Relaxed structures: Fm-3m Al(111) on P63/mmc TiSe(10-10)

10 cells of Al(111) on 3 of TiSe(10-10), with [2-31] along [1-21-3]; the film is strained by +2.5% and −1.5% in the plane and −0.2% along its normal. The learned potential PET-MAD placed the film on the substrate, for up to three pairs of terminations. DFT then relaxed up to 6 Å on each side of the interface, with the rest of the substrate held and the rest of the film rigid, and the same atoms of each slab alone.

The interface (Al60Se24Ti24), relaxed in r2SCAN+rVV10:
108
Lattice="3.4147 6.7532 0 -6.8294 6.7532 0 0 0 38.4" pbc="T T F"
Se -0.001 1.687 6.973
Se -3.416 8.441 6.973
Se -0.001 8.441 6.973
Ti -1.709 3.178 8.252
Ti -5.125 6.948 8.254
Ti -1.71 6.948 8.254
Ti 1.705 6.948 8.254
Ti -5.123 9.931 8.252
Ti -1.709 9.931 8.252
Se -3.416 5.065 8.838
Se -0.001 5.065 8.838
Se -3.416 11.819 8.838
Se -5.126 8.443 10.163
Se -1.712 8.443 10.163
Se 1.703 8.443 10.163
Ti -3.418 3.418 10.959
Ti -0.003 3.418 10.959
Ti -3.418 6.711 10.956
Ti -0.003 6.711 10.956
Ti -3.418 10.171 10.959
Ti -3.418 13.464 10.956
Se -5.124 5.067 11.966
Se -1.709 5.067 11.966
Se 1.705 5.067 11.966
Se -0.01 1.576 13.007
Se -3.434 8.332 12.996
Se -0.018 8.342 12.995
Ti -1.722 3.332 13.768
Ti -5.13 10.088 13.789
Ti -1.746 10.085 13.784
Ti -5.132 6.716 14.229
Ti -1.727 6.715 14.209
Ti 1.678 6.732 14.236
Se -3.436 4.886 14.938
Se -0.015 4.909 14.91
Se -3.428 11.648 14.963
Se -1.736 1.869 16.093
Se -5.117 8.557 16.082
Se -1.752 8.579 16.054
Ti -0.043 6.732 16.633
Ti -3.385 6.691 16.658
Ti 3.386 6.738 16.667
Ti -3.44 10.1 17.429
Ti 0.065 3.108 17.623
Ti -0.147 9.947 17.572
Se -1.701 5.096 17.83
Se 1.641 5.207 17.787
Se -5.124 5.251 17.883
Al -0.186 0.883 19.692
Al 0.426 8.215 19.721
Al -2.254 8.92 19.674
Al -4.989 9.557 19.847
Al -4.284 6.932 20.007
Al -0.909 3.479 20.144
Al 1.071 5.604 20.137
Al -1.632 6.253 20.064
Al -3.059 11.601 20.079
Al -3.644 4.116 20.181
Al -1.112 7.868 22.222
Al -3.831 8.517 22.227
Al 0.267 2.374 22.299
Al 2.235 4.427 22.306
Al -3.192 5.816 22.341
Al -5.917 6.469 22.273
Al 1.624 7.19 22.255
Al -1.851 10.518 22.296
Al -2.495 3.07 22.363
Al -0.479 5.124 22.361
Al -1.334 1.944 24.633
Al 0.715 3.97 24.633
Al -2.017 4.646 24.633
Al -4.749 5.321 24.633
Al 2.764 5.996 24.633
Al 0.032 6.671 24.633
Al -2.7 7.347 24.633
Al -5.432 8.022 24.633
Al -0.651 9.373 24.633
Al -3.383 10.048 24.633
Al -0.196 0.819 26.926
Al -0.879 3.52 26.926
Al -3.61 4.195 26.926
Al 1.17 5.546 26.926
Al -1.562 6.221 26.926
Al -4.293 6.896 26.926
Al 0.487 8.247 26.926
Al -2.245 8.922 26.926
Al -4.976 9.598 26.926
Al -2.927 11.624 26.926
Al 0.284 2.38 29.213
Al -2.448 3.055 29.213
Al -0.399 5.081 29.213
Al -3.131 5.756 29.213
Al -5.863 6.432 29.213
Al 1.65 7.107 29.213
Al -1.082 7.782 29.213
Al -3.814 8.458 29.213
Al -1.765 10.484 29.213
Al -4.497 11.159 29.213
Al -1.303 1.922 31.525
Al 0.746 3.948 31.525
Al -1.986 4.624 31.525
Al -4.717 5.299 31.525
Al 2.795 5.974 31.525
Al 0.063 6.65 31.525
Al -2.669 7.325 31.525
Al -5.4 8 31.525
Al -0.62 9.351 31.525
Al -3.351 10.026 31.525

The strained slab of Fm-3m Al(111) alone (Al60), relaxed in r2SCAN+rVV10:
60
Lattice="3.4147 6.7532 0 -6.8294 6.7532 0 0 0 25.6" pbc="T T F"
Al -0.304 0.839 6.984
Al -0.987 3.54 6.984
Al -3.719 4.215 6.984
Al 1.062 5.566 6.984
Al -1.67 6.241 6.984
Al -4.402 6.917 6.984
Al 0.379 8.267 6.984
Al -2.353 8.943 6.984
Al -5.085 9.618 6.984
Al -3.036 11.644 6.984
Al 0.18 2.424 9.292
Al -2.551 3.099 9.292
Al 2.229 4.449 9.292
Al -0.502 5.125 9.292
Al -3.234 5.8 9.292
Al -5.966 6.475 9.292
Al 1.546 7.151 9.292
Al -1.185 7.826 9.292
Al -3.917 8.501 9.292
Al -1.868 10.527 9.292
Al -1.401 1.959 11.654
Al 0.648 3.985 11.654
Al -2.083 4.66 11.654
Al -4.815 5.336 11.654
Al 2.697 6.011 11.654
Al -0.035 6.686 11.654
Al -2.766 7.362 11.654
Al -5.498 8.037 11.654
Al -0.717 9.387 11.654
Al -3.449 10.063 11.654
Al -0.262 0.834 13.946
Al -0.945 3.535 13.946
Al -3.677 4.21 13.946
Al 1.104 5.561 13.946
Al -1.628 6.236 13.946
Al -4.36 6.911 13.946
Al 0.421 8.262 13.946
Al -2.311 8.937 13.946
Al -5.043 9.613 13.946
Al -2.994 11.639 13.946
Al 0.217 2.395 16.233
Al -2.515 3.07 16.233
Al -0.466 5.096 16.233
Al -3.198 5.771 16.233
Al -5.929 6.447 16.233
Al 1.583 7.122 16.233
Al -1.149 7.797 16.233
Al -3.88 8.473 16.233
Al -1.832 10.498 16.233
Al -4.563 11.174 16.233
Al -1.369 1.937 18.545
Al 0.68 3.963 18.545
Al -2.052 4.638 18.545
Al -4.784 5.314 18.545
Al 2.729 5.989 18.545
Al -0.003 6.664 18.545
Al -2.735 7.34 18.545
Al -5.467 8.015 18.545
Al -0.686 9.366 18.545
Al -3.418 10.041 18.545
